Relaxed point defects in Zn2AlLiS4 (Pmn21)

Each is one defect in a periodic cell, named by the atoms that it adds and removes. Nearby atoms may have rearranged, and its site needn't be the most stable one. Unless it was free, the lattice is the bulk crystal's, which may come from another functional.

P in place of one S atom (Al8Li8PS31Zn16, charge +3), loosely relaxed in r2SCAN:
64
Lattice="7.7015 6.551 -6.234 7.7015 -6.551 -6.234 -7.7015 6.551 -6.234" pbc="T T T"
S 7.703 5.313 -16.428
Zn 9.627 4.317 -15.619
Zn 5.752 4.358 -15.622
S 11.515 1.093 -13.34
S 3.801 1.165 -13.296
S 1.861 4.416 -13.259
S 5.798 4.374 -13.254
S 9.592 4.356 -13.253
S 3.873 7.706 -13.34
S 1.86 10.869 -13.219
S 7.651 1.093 -13.147
Zn 1.802 2.186 -13.089
Li 3.857 5.499 -12.459
Zn 1.914 8.654 -12.471
Al 0.004 11.83 -12.45
Zn 9.65 2.115 -12.447
Zn 5.686 2.165 -12.426
Al 7.697 4.775 -12.3
Li 0.003 1.087 -10.474
S 7.667 -1.188 -10.197
S 7.706 5.301 -10.185
S -0.056 5.367 -10.248
S 11.555 -1.021 -10.073
S 9.684 2.145 -10.125
S -2.043 2.179 -10.128
S 5.594 2.158 -10.097
S 3.934 5.558 -10.084
S -1.97 8.7 -10.053
S 2 8.679 -10.135
S 3.805 -1.004 -10.012
S 1.902 2.198 -9.479
Zn 1.956 4.647 -9.504
Zn 9.632 -2.115 -9.394
Li 7.654 1.078 -9.388
Al 11.537 1.127 -9.372
Zn -1.959 4.36 -9.357
Al 3.854 7.7 -9.362
Zn 5.735 -2.159 -9.34
Zn 5.754 4.314 -9.279
Zn 9.68 4.319 -9.302
Al -3.801 7.639 -9.322
Li 0.01 7.6 -9.33
Al 3.901 1.056 -9.129
P 0.784 2.486 -7.641
S 1.665 4.427 -7.102
S 5.868 -2.241 -7.033
S 7.751 0.97 -6.989
S 5.843 4.302 -6.971
S -1.97 4.557 -7.016
S 4.118 0.977 -6.915
S 7.621 -5.613 -6.847
Al 7.671 -1.155 -6.267
Zn 5.653 -4.376 -6.219
Li 3.885 5.4 -6.223
Li -3.981 5.542 -6.165
Al -0.136 5.536 -6.185
Li 3.917 -1.241 -6.149
Zn 5.955 2.136 -6.127
Zn -2.376 2.548 -6.119
Zn 2.236 1.792 -6.017
S -1.996 2.189 -3.918
S 3.832 -1.037 -3.803
S 2.01 2.136 -3.791
Li -0.043 1.028 -3.126

P in place of one S atom (Al8Li8PS31Zn16, charge +2, atomic moments summing to 0.6 μB), relaxed in r2SCAN:
64
Lattice="7.7015 6.551 -6.234 7.7015 -6.551 -6.234 -7.7015 6.551 -6.234" pbc="T T T"
S 7.715 5.355 -16.436
Zn 9.574 4.281 -15.553
Zn 5.753 4.39 -15.607
Al 3.862 7.69 -15.583
S 3.851 1.125 -13.388
S 11.555 1.214 -13.325
S 1.868 4.445 -13.299
S 5.827 4.412 -13.261
S 3.855 7.771 -13.333
S 9.53 4.364 -13.231
S 1.849 10.924 -13.223
S 7.693 1.01 -13.1
Zn 1.964 2.246 -12.668
Zn 5.761 2.194 -12.703
Al 7.692 5.393 -12.467
Li 3.848 5.543 -12.526
Zn 1.915 8.724 -12.471
Al 0.02 11.956 -12.456
Zn 9.632 2.182 -12.441
P 2.777 2.416 -10.319
S 4.935 2.39 -10.277
S 7.69 -1.214 -10.219
S 0.009 5.284 -10.227
S 7.684 5.271 -10.208
S 11.565 -0.994 -10.093
S -1.998 2.176 -10.124
S 9.723 2.179 -10.117
S 3.854 5.665 -10.104
S -1.983 8.719 -10.094
S 1.947 8.683 -10.13
S 3.855 -1.177 -10.029
Zn 9.667 -2.154 -9.402
Zn 5.832 -2.271 -9.313
Li -0.152 0.972 -9.304
Li 7.884 0.957 -9.325
Zn -1.957 4.36 -9.326
Zn 9.652 4.362 -9.31
Zn 1.977 4.589 -9.311
Zn 5.712 4.578 -9.277
Li -0.016 7.564 -9.314
Al 3.835 7.787 -9.338
Al 3.794 0.768 -9.04
S 5.869 -2.184 -7
S 7.693 1.009 -6.958
S -1.853 4.369 -7.002
S 1.85 4.35 -7.022
S 5.854 4.37 -6.993
S 7.739 -5.52 -6.87
S 0.013 0.995 -6.939
S 3.871 1.103 -6.89
Al 7.707 -1.141 -6.258
Li 3.851 5.508 -6.259
Zn 5.787 -4.373 -6.219
Li 3.849 -1.195 -6.181
Zn -1.91 2.171 -6.238
Zn 1.892 2.156 -6.186
Zn 5.839 2.178 -6.181
Al -0.018 5.384 -6.236
Li -3.853 5.451 -6.236
S -1.972 2.128 -3.897
S 1.987 2.172 -3.869
S 3.848 -1.039 -3.818
Al 3.847 1.117 -3.183
Li 0.018 1.004 -3.1

P in place of one S atom (Al20Li20PS79Zn40, charge -1), relaxed in r2SCAN:
160
Lattice="15.403 0 0 7.7015 -6.551 -12.468 7.7015 13.1019 -6.234" pbc="T T T"
S 15.404 5.328 -16.471
S 13.398 2.178 -16.357
S 17.41 2.179 -16.358
S 21.1 2.175 -16.363
S 25.11 2.178 -16.364
S 23.103 5.353 -16.446
S 19.247 5.548 -16.289
S 26.962 5.547 -16.288
Li 15.405 7.614 -15.697
Li 15.404 1.065 -15.597
Al 19.253 1.146 -15.591
Li 23.106 1.068 -15.601
Al 26.957 1.147 -15.591
Zn 21.156 4.383 -15.586
Zn 25.05 4.385 -15.585
Li 23.106 7.609 -15.593
Al 19.252 7.698 -15.572
Al 26.958 7.698 -15.572
Zn 13.476 4.387 -15.546
Zn 17.332 4.386 -15.546
S 9.543 -2.165 -13.259
S 21.263 -2.165 -13.259
S 11.539 1.178 -13.332
S 19.268 1.179 -13.332
P 15.403 7.567 -13.306
S 19.27 7.779 -13.327
S 26.939 7.778 -13.327
S 13.554 -2.181 -13.243
S 17.25 -2.18 -13.243
S 15.402 0.984 -13.172
S 23.104 1.01 -13.174
S 13.553 4.336 -13.227
S 17.251 4.336 -13.226
S 21.251 4.381 -13.244
S 24.956 4.381 -13.243
S 23.103 7.557 -13.171
Zn 9.623 -4.365 -12.472
Zn 13.491 -4.383 -12.459
Zn 17.316 -4.383 -12.459
Zn 21.185 -4.365 -12.471
Al 15.402 -1.155 -12.466
Li 11.547 -1.071 -12.477
Li 19.258 -1.071 -12.478
Al 23.104 -1.139 -12.467
Zn 13.486 2.161 -12.469
Zn 17.319 2.161 -12.47
Zn 21.191 2.182 -12.465
Zn 25.02 2.181 -12.466
Al 23.103 5.408 -12.477
Li 11.578 5.514 -12.5
Al 15.402 5.461 -12.495
Li 19.226 5.515 -12.5
Zn 13.594 8.666 -12.502
Zn 17.211 8.669 -12.504
Zn 21.188 8.728 -12.472
Zn 25.019 8.727 -12.473
S 9.729 -4.362 -10.153
S 21.08 -4.363 -10.151
S 7.701 -1.203 -10.212
S 15.403 -1.205 -10.208
S 15.404 5.325 -10.205
S 23.104 5.351 -10.214
S 13.406 -4.383 -10.126
S 17.402 -4.382 -10.127
S 11.546 -1.009 -10.054
S 19.259 -1.009 -10.055
S 9.706 2.174 -10.124
S 13.396 2.161 -10.125
S 17.412 2.162 -10.125
S 21.102 2.173 -10.123
S 11.554 5.549 -10.059
S 19.252 5.549 -10.059
S 9.693 8.726 -10.127
S 13.374 8.739 -10.118
S 17.433 8.74 -10.119
S 21.114 8.725 -10.126
Zn 13.457 -2.181 -9.35
Li 7.703 1.053 -9.364
Al 11.553 1.137 -9.353
Li 15.404 1.057 -9.366
Al 19.254 1.137 -9.353
Zn 9.648 4.383 -9.358
Zn 13.474 4.376 -9.363
Zn 17.332 4.376 -9.362
Zn 21.158 4.382 -9.356
Li 15.405 7.609 -9.439
Li 23.106 7.608 -9.363
Al 11.552 7.706 -9.357
Al 19.254 7.706 -9.357
Zn 9.639 10.927 -9.356
Zn 13.464 10.921 -9.359
Zn 17.337 10.921 -9.358
Zn 21.162 10.926 -9.357
Zn 9.63 -2.186 -9.313
Zn 17.348 -2.181 -9.35
Zn 21.174 -2.186 -9.313
S 11.553 1.206 -7.092
S 19.253 1.205 -7.092
S 11.549 7.748 -7.091
S 19.256 7.748 -7.091
S 13.556 -2.162 -7.01
S 17.249 -2.162 -7.009
S 5.832 -2.148 -6.992
S 9.569 -2.146 -6.991
S 9.547 4.382 -7.012
S 13.555 4.385 -7.012
S 17.249 4.385 -7.011
S 21.257 4.381 -7.011
S 15.402 7.564 -6.97
S 9.552 10.923 -7.017
S 13.551 10.933 -7.009
S 17.253 10.934 -7.008
S 21.253 10.923 -7.018
S 7.701 1.012 -6.939
S 15.403 1.014 -6.938
S 7.7 7.557 -6.938
Al 7.7 -1.156 -6.25
Al 15.402 5.421 -6.253
Li 11.551 5.494 -6.255
Li 19.254 5.494 -6.255
Li 11.555 -1.052 -6.246
Al 15.402 -1.139 -6.241
Li 19.251 -1.052 -6.246
Zn 5.796 2.174 -6.238
Zn 9.606 2.174 -6.238
Zn 13.49 2.185 -6.237
Zn 17.316 2.185 -6.238
Al 7.7 5.408 -6.238
Zn 9.616 8.724 -6.226
Zn 13.493 8.725 -6.244
Zn 17.313 8.725 -6.245
Zn 21.188 8.724 -6.226
Al 7.701 11.949 -6.247
Li 11.548 12.044 -6.243
Al 15.402 11.953 -6.239
Li 19.258 12.044 -6.242
S 7.7 -1.189 -3.98
S 15.401 -1.188 -3.981
S 7.7 5.353 -3.976
S 15.403 5.364 -3.988
S 5.698 2.175 -3.896
S 9.707 2.177 -3.897
S 13.402 2.18 -3.896
S 17.407 2.182 -3.897
S 3.846 -0.998 -3.826
S 11.553 -0.997 -3.825
S 11.548 5.547 -3.832
S 19.259 5.548 -3.832
Al 3.85 1.147 -3.124
Li 7.703 1.058 -3.134
Al 11.554 1.147 -3.124
Li 15.405 1.066 -3.129
Zn 5.76 4.375 -3.114
Zn 9.641 4.377 -3.115
Zn 13.466 4.387 -3.128
Zn 17.341 4.39 -3.126
S 3.855 1.199 -0.867
S 11.55 1.199 -0.867
S 7.702 1.002 -0.706
S 15.403 1.009 -0.703

P in place of one S atom (Al20Li20PS79Zn40, charge +1), relaxed in r2SCAN:
160
Lattice="15.403 0 0 7.7015 -6.551 -12.468 7.7015 13.1019 -6.234" pbc="T T T"
Li 15.404 7.616 -16.532
S 13.396 2.109 -16.372
S 17.41 2.109 -16.373
S 15.401 5.267 -16.434
S 23.103 5.357 -16.41
S 21.1 2.164 -16.341
S 25.11 2.162 -16.341
S 19.275 5.555 -16.296
S 26.93 5.555 -16.297
Zn 13.395 4.313 -15.675
Zn 17.405 4.313 -15.675
Li 15.404 1.023 -15.608
Li 23.105 1.049 -15.589
Al 19.266 1.102 -15.591
Al 26.944 1.1 -15.591
Zn 21.172 4.366 -15.565
Zn 25.035 4.364 -15.567
Li 23.106 7.616 -15.583
Al 19.272 7.696 -15.563
Al 26.938 7.696 -15.564
S 11.514 1.115 -13.329
S 19.29 1.116 -13.328
S 13.453 4.204 -13.334
S 17.351 4.205 -13.334
S 19.27 7.739 -13.307
S 26.938 7.74 -13.307
S 9.538 -2.17 -13.245
S 13.546 -2.2 -13.24
S 17.259 -2.2 -13.241
S 21.266 -2.17 -13.246
S 15.402 0.939 -13.184
S 23.104 0.987 -13.16
S 21.254 4.359 -13.23
S 24.954 4.359 -13.232
S 23.104 7.544 -13.167
Al 15.403 5.057 -12.823
Zn 13.496 -4.394 -12.452
Zn 17.31 -4.393 -12.452
Zn 9.675 -4.345 -12.455
Zn 21.129 -4.345 -12.455
Al 15.402 -1.2 -12.468
Zn 13.461 2.03 -12.479
Zn 17.343 2.03 -12.48
Zn 21.194 2.155 -12.461
Zn 25.014 2.156 -12.461
Al 23.105 5.394 -12.469
Li 11.547 5.488 -12.508
Li 19.258 5.488 -12.507
Zn 21.208 8.727 -12.451
Zn 25 8.727 -12.453
Al 23.103 -1.151 -12.438
Li 11.546 -1.111 -12.449
Li 19.258 -1.111 -12.448
P 15.402 7.273 -12.356
Zn 13.447 8.644 -12.314
Zn 17.358 8.642 -12.315
S 15.402 5.712 -10.568
S 7.703 -1.211 -10.177
S 15.403 -1.193 -10.209
S 23.104 5.349 -10.211
S 13.408 -4.373 -10.109
S 17.4 -4.372 -10.11
S 21.062 -4.35 -10.103
S 9.745 -4.35 -10.103
S 9.721 2.173 -10.123
S 13.428 2.248 -10.145
S 17.379 2.247 -10.145
S 21.087 2.174 -10.123
S 11.495 5.607 -10.093
S 19.308 5.606 -10.092
S 9.665 8.745 -10.11
S 21.14 8.745 -10.108
S 11.564 -0.985 -10.027
S 19.243 -0.986 -10.026
S 13.323 8.801 -9.991
S 17.483 8.801 -9.991
Li 7.702 1.058 -9.362
Li 15.403 1.074 -9.371
Zn 13.375 4.474 -9.428
Zn 17.429 4.472 -9.424
Li 23.105 7.597 -9.361
Zn 9.63 10.946 -9.351
Zn 21.174 10.947 -9.351
Zn 9.648 -2.158 -9.296
Zn 13.474 -2.171 -9.327
Zn 17.331 -2.17 -9.326
Zn 21.161 -2.158 -9.296
Al 11.582 1.176 -9.348
Al 19.226 1.176 -9.348
Zn 9.624 4.367 -9.344
Zn 21.181 4.369 -9.342
Al 11.493 7.73 -9.298
Al 19.312 7.729 -9.297
Li 15.403 7.858 -9.252
Zn 13.432 11.012 -9.286
Zn 17.371 11.012 -9.287
S 11.569 1.201 -7.092
S 19.236 1.204 -7.092
S 13.58 4.402 -7.099
S 17.223 4.403 -7.096
S 11.542 7.714 -7.05
S 5.874 -2.273 -6.961
S 9.528 -2.274 -6.962
S 13.557 -2.172 -6.987
S 17.247 -2.17 -6.987
S 15.402 1.011 -6.955
S 9.545 4.348 -7.01
S 21.259 4.349 -7.009
S 7.701 7.528 -6.951
S 19.262 7.714 -7.05
S 9.559 10.906 -7.002
S 13.551 10.947 -6.958
S 17.253 10.946 -6.958
S 21.245 10.905 -7.002
S 7.701 0.944 -6.938
S 15.401 7.586 -6.903
Li 11.529 -1.08 -6.258
Li 19.276 -1.078 -6.257
Li 11.556 5.449 -6.256
Al 15.401 5.428 -6.256
Li 19.249 5.449 -6.255
Al 7.701 -1.201 -6.197
Al 15.402 -1.132 -6.221
Zn 5.799 2.143 -6.239
Zn 9.603 2.142 -6.24
Zn 13.505 2.195 -6.25
Zn 17.299 2.195 -6.249
Al 7.701 5.383 -6.241
Zn 9.602 8.691 -6.236
Zn 13.467 8.737 -6.207
Zn 17.336 8.737 -6.207
Zn 21.203 8.691 -6.236
Al 7.701 11.891 -6.237
Al 15.402 11.969 -6.196
Li 11.546 12.052 -6.246
Li 19.258 12.052 -6.246
S 15.402 -1.151 -3.957
S 7.701 5.33 -3.985
S 15.401 5.351 -3.999
S 7.7 -1.205 -3.939
S 5.702 2.162 -3.899
S 9.703 2.164 -3.9
S 13.417 2.181 -3.905
S 17.39 2.183 -3.905
S 3.83 -0.979 -3.828
S 11.571 -0.979 -3.828
S 11.556 5.514 -3.839
S 19.25 5.512 -3.839
Li 7.703 1.058 -3.125
Al 3.84 1.164 -3.133
Al 11.563 1.164 -3.133
Zn 5.764 4.359 -3.117
Zn 9.639 4.36 -3.119
Zn 13.467 4.375 -3.119
Zn 17.335 4.377 -3.118
Li 15.404 1.088 -3.049
S 3.858 1.194 -0.87
S 11.545 1.193 -0.87
S 7.702 1 -0.699
S 15.402 0.995 -0.565

P in place of one S atom (Al20Li20PS79Zn40, atomic moments summing to 0.5 μB), relaxed in r2SCAN:
160
Lattice="15.403 0 0 7.7015 -6.551 -12.468 7.7015 13.1019 -6.234" pbc="T T T"
S 13.398 2.161 -16.363
S 17.409 2.161 -16.364
S 21.102 2.171 -16.363
S 25.109 2.172 -16.363
S 15.401 5.34 -16.425
S 23.101 5.354 -16.446
S 19.252 5.547 -16.291
S 26.951 5.547 -16.291
Li 15.404 7.63 -15.738
Li 15.404 1.053 -15.601
Al 19.259 1.135 -15.59
Li 23.106 1.063 -15.598
Al 26.951 1.135 -15.59
Zn 13.447 4.359 -15.581
Zn 17.352 4.357 -15.579
Zn 21.163 4.374 -15.582
Zn 25.037 4.374 -15.582
Li 23.106 7.61 -15.599
Al 19.273 7.695 -15.578
Al 26.937 7.695 -15.579
S 11.537 1.173 -13.331
S 19.27 1.174 -13.331
S 19.29 7.76 -13.325
S 26.92 7.76 -13.325
S 9.546 -2.176 -13.239
S 13.555 -2.181 -13.242
S 17.251 -2.18 -13.242
S 21.26 -2.175 -13.239
S 15.403 0.986 -13.178
S 23.105 1.008 -13.174
S 13.536 4.324 -13.245
S 17.269 4.324 -13.243
S 21.255 4.377 -13.241
S 24.953 4.377 -13.241
S 23.105 7.558 -13.176
P 15.402 7.595 -13
Zn 9.62 -4.375 -12.455
Zn 13.495 -4.382 -12.466
Zn 17.312 -4.382 -12.467
Zn 21.186 -4.374 -12.455
Al 15.403 -1.156 -12.47
Li 11.551 -1.074 -12.482
Li 19.254 -1.073 -12.482
Al 23.104 -1.14 -12.469
Zn 13.479 2.132 -12.466
Zn 17.328 2.131 -12.467
Zn 21.194 2.175 -12.462
Zn 25.018 2.175 -12.462
Al 15.402 5.321 -12.485
Al 23.104 5.409 -12.472
Li 11.56 5.498 -12.485
Li 19.246 5.497 -12.485
Zn 21.212 8.738 -12.459
Zn 24.998 8.737 -12.46
Zn 13.457 8.765 -12.503
Zn 17.348 8.761 -12.504
S 7.701 -1.193 -10.21
S 15.402 -1.195 -10.211
S 15.403 5.339 -10.214
S 23.105 5.352 -10.212
S 9.724 -4.359 -10.107
S 13.408 -4.372 -10.129
S 17.4 -4.371 -10.129
S 21.084 -4.36 -10.106
S 11.558 -1 -10.063
S 19.246 -0.999 -10.062
S 9.708 2.175 -10.122
S 13.401 2.171 -10.125
S 17.407 2.172 -10.125
S 21.101 2.175 -10.122
S 11.552 5.548 -10.057
S 19.256 5.548 -10.057
S 9.697 8.73 -10.12
S 13.385 8.741 -10.134
S 17.423 8.741 -10.134
S 21.111 8.729 -10.119
Li 7.703 1.065 -9.361
Al 11.555 1.146 -9.351
Li 15.405 1.061 -9.363
Al 19.253 1.147 -9.351
Li 15.404 7.622 -9.385
Li 23.106 7.607 -9.364
Al 11.55 7.701 -9.358
Al 19.257 7.701 -9.358
Zn 13.461 10.934 -9.35
Zn 13.466 -2.169 -9.347
Zn 17.338 -2.168 -9.346
Zn 9.645 -2.145 -9.337
Zn 21.16 -2.145 -9.337
Zn 9.642 4.38 -9.347
Zn 13.46 4.377 -9.345
Zn 17.346 4.378 -9.347
Zn 21.166 4.379 -9.346
Zn 9.637 10.932 -9.345
Zn 17.339 10.934 -9.35
Zn 21.165 10.932 -9.346
S 11.556 1.21 -7.092
S 19.25 1.21 -7.092
S 11.551 7.746 -7.097
S 19.253 7.746 -7.097
S 13.558 -2.162 -7.006
S 17.248 -2.162 -7.005
S 5.83 -2.114 -7.005
S 9.572 -2.115 -7.005
S 9.55 4.381 -7.006
S 13.555 4.381 -7.004
S 17.25 4.382 -7.005
S 21.255 4.381 -7.005
S 15.402 7.558 -6.952
S 9.548 10.925 -7.001
S 13.554 10.927 -7.008
S 17.25 10.928 -7.008
S 21.257 10.925 -7.001
S 7.701 1.024 -6.938
S 15.403 1.015 -6.938
S 7.7 7.553 -6.944
Al 7.701 -1.127 -6.238
Al 15.403 -1.132 -6.232
Li 11.571 -1.035 -6.237
Li 19.234 -1.034 -6.236
Zn 5.788 2.178 -6.229
Zn 9.615 2.178 -6.23
Zn 13.492 2.18 -6.226
Zn 17.313 2.181 -6.227
Al 7.701 5.406 -6.238
Al 15.402 5.412 -6.239
Li 11.552 5.492 -6.249
Li 19.254 5.492 -6.249
Zn 9.613 8.715 -6.235
Zn 13.49 8.721 -6.237
Zn 17.314 8.721 -6.237
Zn 21.191 8.716 -6.235
Al 7.701 11.95 -6.227
Li 11.553 12.041 -6.248
Al 15.402 11.955 -6.238
Li 19.252 12.041 -6.248
S 7.699 -1.192 -3.977
S 15.401 -1.188 -3.971
S 7.701 5.349 -3.978
S 15.402 5.359 -3.977
S 5.697 2.173 -3.888
S 9.708 2.174 -3.889
S 13.404 2.176 -3.885
S 17.404 2.178 -3.886
S 3.845 -0.999 -3.818
S 11.554 -1 -3.818
S 11.552 5.538 -3.827
S 19.253 5.538 -3.826
Al 3.848 1.148 -3.116
Li 7.703 1.062 -3.135
Al 11.556 1.148 -3.116
Li 15.405 1.064 -3.114
Zn 5.762 4.375 -3.113
Zn 9.639 4.376 -3.114
Zn 13.465 4.379 -3.112
Zn 17.338 4.381 -3.112
S 3.851 1.198 -0.855
S 11.554 1.198 -0.855
S 7.702 1.002 -0.712
S 15.403 1.005 -0.681
